Relaxed point defects in Nb5Mo (P4/mmm)

Each is one defect in a periodic cell, named by the atoms that it adds and removes. Nearby atoms may have rearranged, and its site needn't be the most stable one. Unless it was free, the lattice is the bulk crystal's, which may come from another functional.

One Nb vacancy (Mo9Nb44), relaxed in r2SCAN:
53
Lattice="9.7812 0 0 0 9.7812 0 0 0 9.9" pbc="T T T"
Nb 3.297 0 0
Nb 6.484 0 0
Nb 3.245 3.245 0
Nb 6.536 3.245 0
Nb 0 3.297 0
Nb 0 6.484 0
Nb 3.245 6.536 0
Nb 6.536 6.536 0
Nb 1.561 1.561 1.599
Nb 8.22 1.561 1.599
Nb 1.561 8.22 1.599
Nb 8.22 8.22 1.599
Nb 4.891 1.65 1.668
Nb 1.65 4.891 1.668
Nb 4.891 4.891 1.656
Nb 8.131 4.891 1.668
Nb 4.891 8.131 1.668
Nb 0 0 3.422
Nb 3.249 0 3.36
Nb 6.532 0 3.36
Nb 0 3.249 3.36
Nb 3.259 3.259 3.37
Nb 6.522 3.259 3.37
Nb 0 6.532 3.36
Nb 3.259 6.522 3.37
Nb 6.522 6.522 3.37
Mo 1.64 1.64 4.95
Mo 4.891 1.631 4.95
Mo 8.141 1.64 4.95
Mo 1.631 4.891 4.95
Mo 4.891 4.891 4.95
Mo 8.15 4.891 4.95
Mo 1.64 8.141 4.95
Mo 4.891 8.15 4.95
Mo 8.141 8.141 4.95
Nb 0 0 6.478
Nb 3.249 0 6.54
Nb 6.532 0 6.54
Nb 0 3.249 6.54
Nb 3.259 3.259 6.53
Nb 6.522 3.259 6.53
Nb 0 6.532 6.54
Nb 3.259 6.522 6.53
Nb 6.522 6.522 6.53
Nb 4.891 1.65 8.232
Nb 1.65 4.891 8.232
Nb 4.891 4.891 8.244
Nb 8.131 4.891 8.232
Nb 4.891 8.131 8.232
Nb 1.561 1.561 8.301
Nb 8.22 1.561 8.301
Nb 1.561 8.22 8.301
Nb 8.22 8.22 8.301

One Mo vacancy (Mo8Nb45), relaxed in r2SCAN:
53
Lattice="9.7812 0 0 0 9.7812 0 0 0 9.9" pbc="T T T"
Nb 6.521 0.004 0
Nb 3.274 3.274 0
Nb 6.521 3.257 0
Nb 9.767 3.274 0
Nb 0.004 6.521 0
Nb 3.257 6.521 0
Nb 6.521 6.521 0
Nb 3.274 9.767 0
Nb 9.767 9.767 0
Nb 1.63 1.63 1.618
Nb 4.877 1.63 1.677
Nb 8.164 1.63 1.677
Nb 1.63 4.877 1.677
Nb 4.892 4.892 1.654
Nb 8.15 4.892 1.654
Nb 4.892 8.15 1.654
Nb 8.15 8.15 1.654
Nb 1.63 8.164 1.677
Nb 0.03 0.03 3.412
Nb 3.231 0.03 3.412
Nb 0.03 3.231 3.412
Nb 3.231 3.231 3.412
Nb 6.521 3.27 3.361
Nb 3.27 6.521 3.361
Nb 6.521 6.521 3.375
Nb 9.772 6.521 3.361
Nb 6.521 9.772 3.361
Mo 4.904 1.63 4.95
Mo 8.138 1.63 4.95
Mo 1.63 4.904 4.95
Mo 4.88 4.88 4.95
Mo 8.161 4.88 4.95
Mo 1.63 8.138 4.95
Mo 4.88 8.161 4.95
Mo 8.161 8.161 4.95
Nb 0.03 0.03 6.488
Nb 3.231 0.03 6.488
Nb 0.03 3.231 6.488
Nb 3.231 3.231 6.488
Nb 6.521 3.27 6.539
Nb 3.27 6.521 6.539
Nb 6.521 6.521 6.524
Nb 9.772 6.521 6.539
Nb 6.521 9.772 6.539
Nb 4.877 1.63 8.223
Nb 8.164 1.63 8.223
Nb 1.63 4.877 8.223
Nb 4.892 4.892 8.246
Nb 8.15 4.892 8.246
Nb 4.892 8.15 8.246
Nb 8.15 8.15 8.246
Nb 1.63 8.164 8.223
Nb 1.63 1.63 8.282
